Relaxed surfaces of CsNd12Co12Si12 (Cmmm)

Miller indices refer to the conventional cell with roughly a = 5.7 Å, b = 52.2 Å, c = 5.6 Å. A slab's termination, or an adsorbate's site, needn't be the most stable one. Unless it was free, the lattice is the bulk crystal's, which may come from another functional.

A (010) slab (12 Co, 1 Cs, 12 Nd and 12 Si atoms), relaxed in r2SCAN+rVV10 with the first 24 atoms held:
37
Lattice="5.5874 0 0 0 5.6871 0 0 0 38.6208" pbc="T T F"
Si 0 0 12.904
Si 2.794 2.844 12.932
Co 1.395 1.419 14.066
Co 4.193 1.419 14.066
Co 1.395 4.268 14.066
Co 4.193 4.268 14.066
Si 2.794 0 15.255
Si 0 2.844 15.254
Nd 0 0 16.288
Nd 2.794 2.844 16.287
Nd 2.794 0 18.953
Nd 0 2.844 18.953
Si 0 0 19.973
Si 2.794 2.844 19.973
Co 1.397 1.422 21.152
Co 4.191 1.422 21.152
Co 1.397 4.265 21.152
Co 4.191 4.265 21.152
Si 2.794 0 22.331
Si 0 2.844 22.331
Nd 0 0 23.351
Nd 2.794 2.844 23.35
Nd 2.794 0 26.017
Nd 0 2.844 26.016
Cs 0.026 0 8.163
Nd 2.794 0 11.863
Nd 0 2.844 11.86
Si 0 0 27.044
Si 2.794 2.844 27.044
Co 1.397 1.422 28.23
Co 4.191 1.422 28.23
Co 1.397 4.265 28.23
Co 4.191 4.265 28.23
Si 2.794 0 29.394
Si 0 2.844 29.395
Nd 0 0 30.418
Nd 2.794 2.844 30.418

A (111) slab (36 Co, 3 Cs, 36 Nd and 36 Si atoms, net moment 0.3 μB), relaxed in r2SCAN+rVV10 with the first 41 atoms held:
111
Lattice="7.9726 0 0 -2.0284 26.0002 0 0 0 28.0184" pbc="T T F"
Si 2.099 6.586 11.88
Si 6.085 6.585 11.88
Nd 2.099 10.274 12.164
Nd 6.085 10.273 12.164
Co 0.106 12.466 12.333
Co 4.092 12.466 12.332
Si 2.099 13.641 12.423
Si 6.085 13.641 12.423
Nd 2.099 17.316 12.705
Nd 6.085 17.315 12.705
Co 0.102 19.531 12.875
Co 4.095 19.53 12.876
Si 2.099 20.661 12.963
Si 6.085 20.689 12.965
Cs -1.887 25.389 13.326
Si 0.141 4.089 13.687
Si 4.127 4.117 13.689
Co 2.131 5.248 13.776
Co 6.124 5.248 13.777
Nd 0.141 7.463 13.947
Nd 4.127 7.462 13.947
Si 0.141 11.137 14.229
Si 4.127 11.138 14.229
Co 2.134 12.313 14.32
Co 6.121 12.313 14.319
Nd 0.141 14.505 14.488
Nd 4.127 14.505 14.488
Si 0.141 18.193 14.772
Si 4.127 18.193 14.771
Co 2.135 19.377 14.866
Co 6.12 19.378 14.859
Nd 0.141 21.564 15.031
Nd 4.127 21.562 15.031
Nd 2.169 2.908 15.595
Nd 6.156 2.911 15.595
Co 0.176 5.095 15.76
Co 4.163 5.095 15.767
Si 2.169 6.28 15.854
Si 6.156 6.28 15.854
Nd 2.169 9.968 16.138
Nd 6.156 9.968 16.138
Cs 6.094 4.403 6.633
Nd 2.087 11.198 7.959
Nd 6.068 11.165 7.973
Si 2.062 14.093 8.441
Si 6.045 14.073 8.428
Co 0.067 13.009 8.588
Co 4.047 13.008 8.59
Nd 2.087 17.785 8.61
Nd 6.072 17.801 8.605
Si 2.069 20.72 8.83
Si 6.055 20.735 8.846
Co 0.072 19.751 9.084
Co 4.063 19.752 9.087
Si 0.104 4.549 9.639
Si 4.08 4.57 9.624
Nd 0.101 7.55 9.764
Nd 4.105 7.567 9.768
Co 2.086 5.5 9.958
Co 6.081 5.498 9.958
Si 0.084 11.481 10.254
Si 4.064 11.477 10.254
Co 2.063 12.661 10.366
Co 6.048 12.655 10.364
Nd 0.083 14.921 10.538
Nd 4.078 14.923 10.54
Si 0.086 18.389 10.832
Si 4.075 18.389 10.833
Co 2.069 19.587 10.917
Co 6.057 19.594 10.922
Nd 0.101 21.754 10.919
Nd 4.069 21.755 10.92
Nd 2.124 3.264 11.545
Nd 6.09 3.266 11.55
Co 0.1 5.419 11.818
Co 4.086 5.425 11.814
Co 0.177 12.191 16.27
Co 4.162 12.192 16.27
Si 2.158 13.374 16.384
Si 6.145 13.374 16.384
Nd 2.159 16.845 16.618
Nd 6.144 16.847 16.616
Co 0.192 19.15 16.843
Co 4.171 19.15 16.843
Si 2.17 20.319 16.955
Si 6.159 20.295 16.954
Si 0.205 3.784 17.627
Si 4.191 3.769 17.627
Cs 2.137 24.951 17.64
Co 2.212 4.938 17.716
Co 6.194 4.94 17.717
Nd 0.198 7.232 18.032
Nd 4.183 7.233 18.033
Co 2.18 11.915 18.077
Co 6.166 11.915 18.077
Si 0.186 10.882 18.262
Si 4.172 10.881 18.261
Nd 0.162 13.845 18.623
Nd 4.149 13.843 18.623
Co 2.186 18.738 18.594
Co 6.173 18.732 18.602
Si 0.191 17.623 18.709
Si 4.175 17.627 18.712
Nd 0.179 20.457 19.29
Nd 4.166 20.463 19.286
Co 0.225 4.901 19.556
Co 4.21 4.905 19.55
Nd 2.196 3.024 19.806
Nd 6.179 3.02 19.804
Si 2.213 5.89 19.89
Si 6.201 5.886 19.891

A (111) slab (36 Co, 3 Cs, 36 Nd and 36 Si atoms), relaxed in r2SCAN+rVV10 with the first 37 atoms held:
111
Lattice="7.9726 0 0 -2.0284 26.0002 0 0 0 27.7373" pbc="T T F"
Nd 2.099 3.216 12.164
Nd 6.085 3.214 12.164
Co 0.106 5.4 12.335
Co 4.092 5.401 12.329
Si 2.099 6.586 12.423
Si 6.085 6.585 12.423
Nd 2.099 10.274 12.707
Nd 6.085 10.273 12.707
Co 0.106 12.466 12.875
Co 4.092 12.466 12.875
Si 2.099 13.641 12.966
Si 6.085 13.641 12.966
Nd 2.099 17.316 13.248
Nd 6.085 17.315 13.248
Co 0.102 19.531 13.418
Co 4.095 19.53 13.419
Si 2.099 20.661 13.505
Si 6.085 20.689 13.507
Cs -1.887 25.389 13.869
Si 0.141 4.089 14.23
Si 4.127 4.117 14.232
Co 2.131 5.248 14.319
Co 6.124 5.248 14.319
Nd 0.141 7.463 14.489
Nd 4.127 7.462 14.489
Si 0.141 11.137 14.772
Si 4.127 11.138 14.772
Co 2.134 12.313 14.862
Co 6.121 12.313 14.862
Nd 0.141 14.505 15.031
Nd 4.127 14.505 15.031
Si 0.141 18.193 15.314
Si 4.127 18.193 15.314
Co 2.135 19.377 15.409
Co 6.12 19.378 15.402
Nd 0.141 21.564 15.573
Nd 4.127 21.562 15.573
Cs 4.069 21.924 6.755
Nd 2.061 4.306 7.938
Nd 6.048 4.312 7.935
Si 2.052 7.153 8.484
Si 6.04 7.157 8.486
Co 0.056 6.047 8.602
Co 4.044 6.049 8.6
Nd 2.08 10.936 8.578
Nd 6.066 10.933 8.579
Si 2.062 13.914 8.915
Si 6.047 13.911 8.913
Co 0.066 12.872 9.1
Co 4.052 12.871 9.1
Nd 2.086 17.757 9.174
Nd 6.069 17.768 9.171
Si 2.055 20.724 9.398
Si 6.05 20.735 9.413
Co 0.063 19.744 9.604
Co 4.054 19.733 9.588
Si 0.07 4.474 10.248
Si 4.057 4.473 10.242
Co 2.054 5.631 10.356
Co 6.041 5.632 10.356
Nd 0.084 7.936 10.581
Nd 4.069 7.936 10.58
Si 0.083 11.424 10.808
Si 4.069 11.423 10.808
Co 2.066 12.606 10.911
Co 6.052 12.606 10.911
Nd 0.088 14.851 11.018
Nd 4.076 14.851 11.018
Si 0.083 18.399 11.372
Si 4.072 18.397 11.372
Co 2.066 19.601 11.448
Co 6.05 19.606 11.452
Nd 0.098 21.771 11.482
Nd 4.064 21.762 11.492
Nd 2.162 3.017 16.245
Nd 6.128 3.007 16.256
Co 0.176 5.172 16.285
Co 4.161 5.177 16.29
Si 2.154 6.382 16.365
Si 6.143 6.379 16.365
Nd 2.15 9.927 16.719
Nd 6.138 9.927 16.72
Co 0.174 12.172 16.826
Co 4.16 12.172 16.826
Si 2.157 13.355 16.929
Si 6.143 13.355 16.929
Nd 2.157 16.842 17.157
Nd 6.142 16.842 17.156
Co 0.185 19.147 17.382
Co 4.173 19.147 17.382
Si 2.169 20.305 17.495
Si 6.157 20.304 17.49
Co 6.163 5.034 18.134
Co 2.172 5.046 18.15
Si 0.176 4.044 18.325
Si 4.172 4.055 18.339
Nd 0.158 7.011 18.566
Nd 4.14 7.022 18.563
Co 2.175 11.907 18.637
Co 6.16 11.906 18.637
Si 0.179 10.867 18.824
Si 4.165 10.865 18.823
Co 2.183 18.729 19.137
Co 6.17 18.731 19.136
Nd 0.16 13.845 19.158
Nd 4.146 13.842 19.159
Si 0.186 17.621 19.251
Si 4.174 17.625 19.253
Nd 0.178 20.466 19.802
Nd 4.165 20.472 19.799
Cs 2.157 2.86 20.984

A (131) slab (36 Co, 3 Cs, 36 Nd and 36 Si atoms, net moment 0.5 μB), relaxed in r2SCAN+rVV10 with the first 47 atoms held:
111
Lattice="7.9726 0 0 1.8874 26.6042 0 0 0 28.2078" pbc="T T F"
Co 4.018 19.087 11.989
Co 8.011 19.087 11.989
Si 4.057 10.586 12.074
Si 8.043 10.586 12.074
Nd 2.099 2.247 12.196
Nd 6.085 2.245 12.195
Si 6.015 20.192 12.244
Co 2.064 11.735 12.339
Co 6.05 11.735 12.339
Si 2.028 20.22 12.25
Co 4.092 4.383 12.685
Co 8.079 4.382 12.691
Nd 4.057 13.877 12.833
Nd 8.043 13.877 12.833
Si 2.099 5.54 12.955
Si 6.085 5.54 12.955
Cs 2.028 24.813 13.31
Si 4.057 17.482 13.664
Si 8.043 17.481 13.664
Nd 2.099 9.145 13.786
Nd 6.085 9.144 13.786
Co 2.063 18.64 13.928
Co 6.05 18.639 13.934
Co 4.092 11.287 14.28
Co 8.078 11.287 14.281
Si 4.127 2.829 14.375
Si 8.114 2.802 14.369
Nd 4.057 20.776 14.424
Nd 8.043 20.774 14.423
Si 2.099 12.435 14.545
Si 6.085 12.435 14.545
Co 2.131 3.935 14.63
Co 6.124 3.934 14.63
Nd 4.127 6.099 15.129
Nd 8.114 6.1 15.129
Nd 2.099 16.027 15.374
Nd 6.085 16.026 15.374
Co 4.095 18.191 15.873
Co 8.075 18.192 15.873
Si 4.127 9.691 15.958
Si 8.114 9.69 15.958
Nd 2.169 1.35 16.079
Nd 6.156 1.352 16.08
Si 2.099 19.297 16.128
Si 6.085 19.324 16.134
Co 2.134 10.839 16.222
Co 6.121 10.839 16.222
Si 4.026 11.821 8.127
Si 8.012 11.822 8.127
Nd 2.062 3.981 8.159
Nd 6.053 3.99 8.155
Co 2.03 12.672 8.642
Co 6.016 12.672 8.642
Nd 4.05 14.683 8.78
Nd 8.036 14.683 8.781
Co 4.046 5.574 9.12
Co 8.03 5.581 9.115
Si 2.056 6.679 9.185
Si 6.04 6.683 9.188
Cs 5.999 25.988 9.251
Nd 2.05 10.092 9.714
Nd 6.036 10.092 9.716
Si 4.011 18.217 9.749
Si 8.013 18.219 9.751
Nd 4.042 21.112 10.1
Nd 7.985 21.112 10.099
Co 2.024 19.231 10.205
Co 6.008 19.208 10.198
Co 4.03 12.24 10.446
Co 8.016 12.241 10.446
Si 4.06 3.751 10.48
Si 8.044 3.777 10.487
Si 2.048 13.407 10.719
Si 6.034 13.407 10.719
Co 2.06 4.886 10.776
Co 6.04 4.888 10.776
Nd 4.071 7.123 11.388
Nd 8.058 7.121 11.388
Nd 2.046 16.803 11.504
Nd 6.033 16.805 11.505
Co 4.166 3.514 16.542
Co 8.153 3.513 16.536
Si 2.158 4.67 16.805
Si 6.146 4.672 16.804
Nd 4.109 13.059 16.762
Nd 8.094 13.059 16.762
Si 4.111 16.491 17.483
Si 8.094 16.491 17.483
Co 2.128 17.657 17.757
Co 6.114 17.665 17.755
Co 4.129 10.623 17.999
Co 8.116 10.622 17.999
Nd 2.134 8.619 18.066
Nd 6.12 8.618 18.064
Si 0.184 1.979 18.304
Si 4.179 1.984 18.317
Co 2.181 3.006 18.309
Co 6.17 3.003 18.292
Nd 4.104 19.736 18.386
Nd 8.094 19.738 18.386
Si 2.132 11.577 18.486
Si 6.119 11.575 18.487
Nd 4.135 4.844 19.066
Nd 8.126 4.833 19.068
Nd 2.111 15.27 19.438
Nd 6.096 15.274 19.439
Co 4.124 17.28 19.554
Co 8.11 17.278 19.554
Si 2.128 18.144 20.077
Si 6.116 18.148 20.074
Cs 2.167 0.081 20.55

A (171) slab (48 Co, 4 Cs, 48 Nd and 48 Si atoms, net moment 0.4 μB), relaxed in r2SCAN+rVV10 with the first 54 atoms held:
148
Lattice="7.9726 0 0 1.7464 29.4388 0 0 0 30.0949" pbc="T T F"
Co 3.954 28.947 12.568
Co 7.934 28.947 12.567
Nd 2.099 12.865 12.965
Nd 6.085 12.864 12.965
Nd 2.169 4.756 13.128
Nd 6.156 4.757 13.128
Nd 4.057 17.697 13.302
Nd 8.043 17.695 13.301
Cs 2.028 21.884 13.293
Nd 3.986 26.074 13.284
Nd 7.973 26.072 13.283
Nd 4.127 9.573 13.457
Nd 8.114 9.573 13.457
Nd 0.211 1.464 13.62
Nd 4.198 1.465 13.62
Co 4.095 14.821 14.018
Co 8.075 14.821 14.018
Co 4.163 6.693 14.17
Co 8.149 6.693 14.17
Co 1.994 28.001 14.325
Co 5.979 28.004 14.319
Si 2.099 15.82 14.555
Si 6.085 15.844 14.569
Si 2.169 7.731 14.729
Si 6.156 7.73 14.729
Si 3.986 29.049 14.885
Si 7.973 29.049 14.885
Si 4.127 12.83 15.21
Si 8.114 12.831 15.21
Si 4.198 4.71 15.366
Si 8.184 4.71 15.366
Si 2.028 26.035 15.526
Si 6.015 26.06 15.539
Co 2.135 13.875 15.776
Co 6.12 13.878 15.77
Co 2.205 5.748 15.925
Co 6.191 5.748 15.925
Co 4.018 27.059 16.077
Co 8.011 27.058 16.077
Nd 2.169 10.976 16.475
Nd 6.156 10.976 16.475
Nd 2.24 2.868 16.638
Nd 6.226 2.868 16.638
Nd 4.127 15.806 16.811
Nd 8.114 15.808 16.812
Cs 6.085 19.995 16.802
Nd 4.057 24.183 16.793
Nd 8.043 24.185 16.794
Nd 4.198 7.684 16.967
Nd 8.184 7.684 16.967
Nd 2.028 29.015 17.13
Nd 6.015 29.014 17.129
Co 4.159 12.932 17.527
Co 8.152 12.932 17.528
Si 4.027 16.758 8.175
Si 8.019 16.762 8.174
Si 4.108 8.697 8.355
Si 8.097 8.691 8.357
Si 0.199 0.524 8.52
Si 4.183 0.501 8.526
Co 2.034 17.488 8.916
Co 6.019 17.487 8.908
Co 2.111 9.394 9.096
Co 6.101 9.392 9.1
Co 2.19 1.232 9.258
Co 6.173 1.22 9.264
Nd 2.054 14.809 9.412
Nd 6.042 14.812 9.412
Nd 2.132 6.736 9.539
Nd 6.113 6.736 9.536
Nd 4.049 19.335 9.466
Nd 8.011 19.337 9.471
Nd 4.103 11.338 9.614
Nd 8.076 11.335 9.608
Cs 5.991 23.796 9.606
Nd 3.935 28.028 9.728
Nd 7.946 28.028 9.728
Nd 4.187 3.163 9.77
Nd 8.145 3.171 9.786
Co 4.025 16.712 10.569
Co 8.017 16.713 10.568
Co 4.099 8.63 10.727
Co 8.092 8.625 10.728
Co 0.194 0.486 10.898
Co 4.179 0.479 10.897
Si 6.03 17.74 11.12
Si 2.044 17.765 11.128
Si 2.115 9.695 11.296
Si 6.102 9.688 11.299
Si 6.174 1.546 11.465
Si 2.193 1.55 11.46
Si 4.058 14.713 11.684
Si 8.044 14.715 11.685
Si 4.129 6.625 11.834
Si 8.116 6.621 11.834
Si 1.963 27.942 12.018
Si 5.95 27.923 12
Co 2.056 15.765 12.264
Co 6.04 15.76 12.27
Co 2.127 7.658 12.414
Co 6.114 7.656 12.414
Co 4.242 4.783 17.683
Co 8.223 4.791 17.675
Co 2.072 26.121 17.824
Co 6.057 26.115 17.831
Si 6.152 13.938 18.076
Si 2.163 13.958 18.093
Si 2.236 5.815 18.257
Si 6.226 5.824 18.261
Si 4.055 27.168 18.412
Si 8.041 27.166 18.411
Si 4.173 10.893 18.635
Si 8.163 10.895 18.632
Si 4.249 2.738 18.798
Si 0.259 2.762 18.789
Si 2.083 24.141 18.973
Si 6.069 24.115 18.966
Co 2.184 11.966 19.194
Co 6.171 11.958 19.192
Co 2.265 3.809 19.366
Co 6.236 3.818 19.367
Co 4.088 25.168 19.524
Co 8.067 25.167 19.525
Nd 2.19 9.285 20.338
Nd 6.18 9.275 20.32
Nd 4.178 13.865 20.364
Nd 8.14 13.862 20.365
Nd 2.244 1.102 20.473
Nd 6.275 1.109 20.484
Cs 2.111 18.082 20.511
Nd 4.232 5.717 20.561
Nd 8.229 5.719 20.557
Nd 4.064 22.545 20.624
Nd 8.073 22.545 20.623
Nd 2.07 27.066 20.686
Nd 6.057 27.073 20.681
Co 4.176 11.231 20.832
Co 8.163 11.234 20.83
Co 4.253 3.038 20.998
Co 0.259 3.056 20.987
Co 2.092 24.392 21.186
Co 6.079 24.397 21.178
Si 6.166 11.93 21.571
Si 2.182 11.953 21.567
Si 2.255 3.74 21.734
Si 6.239 3.753 21.73
Si 4.086 25.12 21.919
Si 8.065 25.12 21.92

A (131) slab (36 Co, 3 Cs, 36 Nd and 36 Si atoms, net moment 0.2 μB), relaxed in r2SCAN+rVV10 with the first 41 atoms held:
111
Lattice="7.9726 0 0 1.8874 26.6042 0 0 0 29.7964" pbc="T T F"
Nd 4.057 6.995 12.834
Nd 8.043 6.994 12.834
Nd 2.028 16.922 13.078
Nd 6.015 16.923 13.079
Co 4.018 19.087 13.577
Co 8.011 19.087 13.578
Si 4.057 10.586 13.662
Si 8.043 10.586 13.662
Nd 2.099 2.247 13.784
Nd 6.085 2.245 13.784
Si 2.028 20.22 13.839
Si 6.015 20.192 13.833
Co 2.064 11.735 13.927
Co 6.05 11.735 13.927
Co 4.092 4.383 14.274
Co 8.079 4.382 14.28
Nd 4.057 13.877 14.421
Nd 8.043 13.877 14.421
Si 2.099 5.54 14.544
Si 6.085 5.54 14.544
Cs 2.028 24.813 14.898
Si 4.057 17.482 15.253
Si 8.043 17.481 15.253
Nd 2.099 9.145 15.375
Nd 6.085 9.144 15.375
Co 2.063 18.64 15.516
Co 6.05 18.639 15.523
Co 4.092 11.287 15.869
Co 8.078 11.287 15.869
Si 4.127 2.829 15.964
Si 8.114 2.802 15.958
Nd 4.057 20.776 16.012
Nd 8.043 20.774 16.012
Si 2.099 12.435 16.134
Si 6.085 12.435 16.134
Co 2.131 3.935 16.218
Co 6.124 3.934 16.219
Nd 4.127 6.099 16.718
Nd 8.114 6.1 16.718
Nd 2.099 16.027 16.962
Nd 6.085 16.026 16.962
Si 4.019 4.943 8.104
Si 8.007 4.962 8.094
Co 2.027 5.813 8.633
Co 6.01 5.813 8.631
Nd 4.04 7.806 8.755
Nd 8.027 7.818 8.762
Si 4.021 11.542 9.72
Si 8.008 11.54 9.72
Nd 2.036 3.343 9.771
Nd 6.039 3.345 9.768
Co 2.025 12.482 10.209
Co 6.012 12.481 10.209
Nd 4.038 14.473 10.28
Nd 8.024 14.472 10.28
Co 4.02 5.409 10.425
Co 8.006 5.413 10.424
Si 2.041 6.584 10.712
Si 6.025 6.584 10.71
Cs 5.985 25.701 10.838
Si 4.002 18.311 11.284
Si 8 18.314 11.285
Nd 2.048 10.012 11.441
Nd 6.033 10.012 11.441
Nd 4.035 21.185 11.738
Nd 7.992 21.186 11.738
Co 2.015 19.301 11.769
Co 5.999 19.282 11.762
Si 4.052 3.735 12.026
Si 8.038 3.759 12.038
Co 4.025 12.194 12.014
Co 8.012 12.194 12.014
Co 2.056 4.875 12.313
Co 6.034 4.878 12.311
Si 2.042 13.354 12.271
Si 6.028 13.354 12.271
Si 4.114 9.668 17.526
Si 8.1 9.667 17.526
Co 4.109 18.145 17.485
Co 8.085 18.145 17.483
Co 2.13 10.828 17.782
Co 6.117 10.827 17.782
Si 2.105 19.263 17.759
Si 6.089 19.287 17.771
Co 4.143 3.735 18.036
Co 8.129 3.724 18.028
Nd 2.146 1.83 18.053
Nd 6.11 1.834 18.056
Nd 4.11 13.01 18.355
Nd 8.094 13.01 18.355
Si 2.145 4.704 18.513
Si 6.139 4.707 18.512
Cs 6.044 23.927 19.002
Si 4.117 16.437 19.086
Si 8.101 16.438 19.085
Co 2.137 17.607 19.372
Co 6.122 17.612 19.371
Nd 6.105 8.549 19.516
Nd 2.118 8.55 19.517
Co 4.13 10.541 19.587
Co 8.117 10.541 19.587
Nd 4.102 19.675 20.028
Nd 8.108 19.677 20.027
Si 2.134 11.482 20.076
Si 6.121 11.48 20.076
Nd 2.116 15.202 21.034
Nd 6.102 15.215 21.042
Co 4.133 17.206 21.166
Co 8.115 17.208 21.164
Si 2.136 18.058 21.703
Si 6.122 18.078 21.692

A (021) slab (36 Co, 3 Cs, 36 Nd and 36 Si atoms), relaxed in r2SCAN+rVV10:
111
Lattice="5.6871 0 0 2.8436 26.5191 0 0 0 32.5071" pbc="T T F"
Si 2.844 11.716 8.333
Nd 5.687 12.478 8.411
Co 4.311 17.308 8.388
Co 7.063 17.308 8.388
Nd 5.687 1.829 8.512
Si 2.844 2.156 8.998
Nd 2.844 15.071 9.01
Nd 2.844 5.171 9.411
Si 5.687 15.869 9.447
Co 1.559 10.279 9.526
Co 4.128 10.279 9.526
Si 5.687 4.592 9.665
Si 2.844 18.166 9.879
Nd 5.687 19.07 9.937
Nd 5.687 7.875 10.077
Si 2.844 8.657 10.493
Cs 2.844 23.026 10.478
Co 1.422 2.967 10.632
Co 4.266 2.967 10.632
Si 5.687 10.95 11.035
Co 4.269 16.776 11.077
Co 7.105 16.776 11.077
Nd 2.844 12.005 11.338
Nd 2.844 0.446 11.381
Si 5.687 1.438 11.649
Nd 5.687 14.332 11.924
Co 1.425 9.47 12.149
Co 4.262 9.47 12.149
Si 2.844 15.334 12.132
Si 2.844 3.713 12.298
Nd 5.687 4.686 12.579
Si 5.687 17.652 12.641
Nd 2.844 18.675 12.814
Nd 2.844 7.029 12.975
Si 5.687 8.001 13.204
Co 1.425 2.155 13.319
Co 4.262 2.155 13.319
Si 2.844 10.295 13.779
Co 4.256 16.246 13.773
Co 7.119 16.246 13.773
Nd 5.687 11.262 14.014
Nd 2.844 26.21 14.125
Si 2.844 0.693 14.388
Nd 2.844 13.774 14.632
Co 1.415 8.839 14.884
Co 4.272 8.839 14.884
Si 5.687 14.806 14.86
Si 5.687 2.92 14.968
Nd 2.844 3.938 15.24
Si 2.844 17.084 15.385
Nd 5.687 18.062 15.623
Nd 5.687 6.436 15.781
Co 1.419 1.43 16.032
Co 4.269 1.43 16.032
Si 2.844 7.393 15.989
Cs 2.844 21.794 16.257
Si 5.687 9.673 16.535
Co 4.262 15.636 16.492
Co 7.112 15.636 16.492
Nd 2.844 10.63 16.744
Nd 5.687 25.523 16.899
Si 2.844 26.501 17.138
Nd 5.687 13.128 17.284
Co 1.428 8.228 17.641
Co 4.259 8.228 17.641
Si 2.844 14.146 17.556
Si 2.844 2.26 17.664
Nd 5.687 3.292 17.892
Si 5.687 16.374 18.135
Nd 2.844 17.376 18.397
Nd 2.844 5.804 18.51
Si 5.687 6.771 18.746
Co 1.412 0.819 18.75
Co 4.275 0.819 18.75
Co 4.269 14.911 19.204
Co 7.106 14.911 19.204
Si 2.844 9.065 19.32
Nd 5.687 10.038 19.549
Nd 2.844 24.909 19.708
Nd 2.844 12.381 19.946
Si 5.687 25.933 19.882
Si 5.687 13.354 20.226
Si 5.687 1.731 20.391
Co 1.418 7.596 20.375
Co 4.269 7.596 20.375
Nd 2.844 2.734 20.601
Si 2.844 15.63 20.874
Nd 5.687 16.622 21.142
Nd 5.687 5.061 21.186
Co 1.425 0.289 21.446
Co 4.262 0.289 21.446
Si 2.844 6.116 21.489
Co 4.265 14.1 21.891
Co 7.109 14.1 21.891
Si 5.687 8.409 22.031
Cs 2.844 20.563 22.034
Nd 2.844 9.191 22.447
Nd 5.687 24.513 22.586
Si 2.844 25.417 22.643
Si 2.844 12.477 22.86
Co 1.284 6.787 22.998
Co 4.403 6.787 22.998
Si 2.844 1.195 23.076
Nd 5.687 11.895 23.111
Nd 5.687 1.993 23.514
Si 5.687 14.912 23.525
Nd 2.844 15.242 24.009
Nd 2.844 4.589 24.113
Co 4.311 26.275 24.135
Co 7.063 26.275 24.135
Si 5.687 5.35 24.191

A (110) slab (36 Co, 3 Cs, 36 Nd and 36 Si atoms, net moment 0.2 μB), relaxed in r2SCAN+rVV10 with the first 47 atoms held:
111
Lattice="5.5874 0 0 0 26.0793 0 0 0 32.9379" pbc="T T F"
Nd 0 9.29 12.96
Si 2.794 8.263 13.073
Co 1.395 21.324 13.073
Co 4.193 21.324 13.073
Si 0 5.926 13.329
Nd 2.794 4.903 13.441
Cs 0 1.24 13.843
Co 1.397 14.28 13.843
Co 4.191 14.28 13.843
Nd 2.794 23.656 14.245
Si 0 22.634 14.357
Co 1.395 7.236 14.613
Co 4.193 7.236 14.613
Si 2.794 20.297 14.614
Nd 0 19.27 14.726
Nd 2.794 16.62 15.017
Si 0 15.607 15.128
Si 2.794 13.263 15.385
Nd 0 12.249 15.496
Nd 2.794 9.599 15.787
Si 0 8.572 15.9
Co 1.395 21.633 15.895
Co 4.193 21.633 15.895
Si 2.794 6.264 16.153
Nd 0 5.211 16.268
Co 1.397 14.59 16.67
Co 4.191 14.59 16.67
Nd 0 23.968 17.071
Si 2.794 22.916 17.187
Co 1.395 7.547 17.445
Co 4.193 7.547 17.445
Si 0 20.608 17.44
Nd 2.794 19.581 17.553
Nd 0 16.93 17.843
Si 2.794 15.917 17.955
Si 0 13.573 18.212
Nd 2.794 12.56 18.323
Nd 0 9.91 18.613
Si 2.794 8.883 18.726
Co 1.395 21.944 18.726
Co 4.193 21.944 18.726
Si 0 6.546 18.983
Nd 2.794 5.524 19.095
Cs 0 1.86 19.496
Co 1.397 14.9 19.496
Co 4.191 14.9 19.496
Nd 2.794 24.276 19.898
Cs -0.001 25.982 8.145
Nd 2.793 22.118 8.186
Co 1.396 13.714 8.299
Co 4.195 13.712 8.3
Si -0.001 21.87 8.733
Nd 0 18.75 8.843
Co 1.394 6.71 9.042
Co 4.196 6.707 9.041
Si 2.796 19.311 9.125
Nd 2.795 15.959 9.273
Si 0 15.006 9.515
Nd 0.001 11.73 9.7
Si 2.794 12.7 9.755
Nd 2.794 8.936 10.069
Si 0 7.982 10.283
Co 1.397 20.85 10.275
Co 4.19 20.851 10.278
Nd 0.001 4.768 10.473
Si 2.794 5.714 10.503
Co 1.394 13.996 11.076
Co 4.193 13.996 11.076
Nd 5.587 23.247 11.367
Si 2.793 22.226 11.496
Co 1.393 6.955 11.836
Co 4.194 6.954 11.836
Si 0 19.887 11.849
Nd 2.794 18.843 12.013
Nd 0 16.351 12.177
Si 2.793 15.338 12.305
Nd 2.794 11.908 12.647
Si 0 12.926 12.555
Si 0 23.249 20.021
Si 2.794 20.815 20.23
Co 1.39 7.9 20.278
Co 4.198 7.9 20.279
Nd 0 19.774 20.334
Nd 2.794 17.257 20.651
Si 0 16.219 20.805
Si 2.794 13.872 21.047
Nd 0 12.826 21.127
Nd 2.794 10.405 21.271
Si 0 9.372 21.465
Co 1.39 22.132 21.463
Co 4.198 22.132 21.463
Si 2.794 7.036 21.873
Nd 0 6.041 22.06
Co 1.393 15.19 22.387
Co 4.195 15.19 22.387
Si 2.794 23.339 22.812
Nd 0.001 24.287 22.911
Si 0.001 21.069 22.992
Co 1.409 8.491 23.062
Co 4.18 8.491 23.064
Nd 2.795 20.103 23.242
Si 2.794 16.626 23.537
Si 0 13.998 23.823
Nd 0 17.316 23.751
Si 2.793 10.076 24.163
Nd 2.794 13.359 24.179
Co 1.395 22.307 24.259
Co 4.194 22.309 24.258
Nd 0 10.631 24.491
Si 0.001 7.55 24.634
Nd 2.794 7.159 25.087
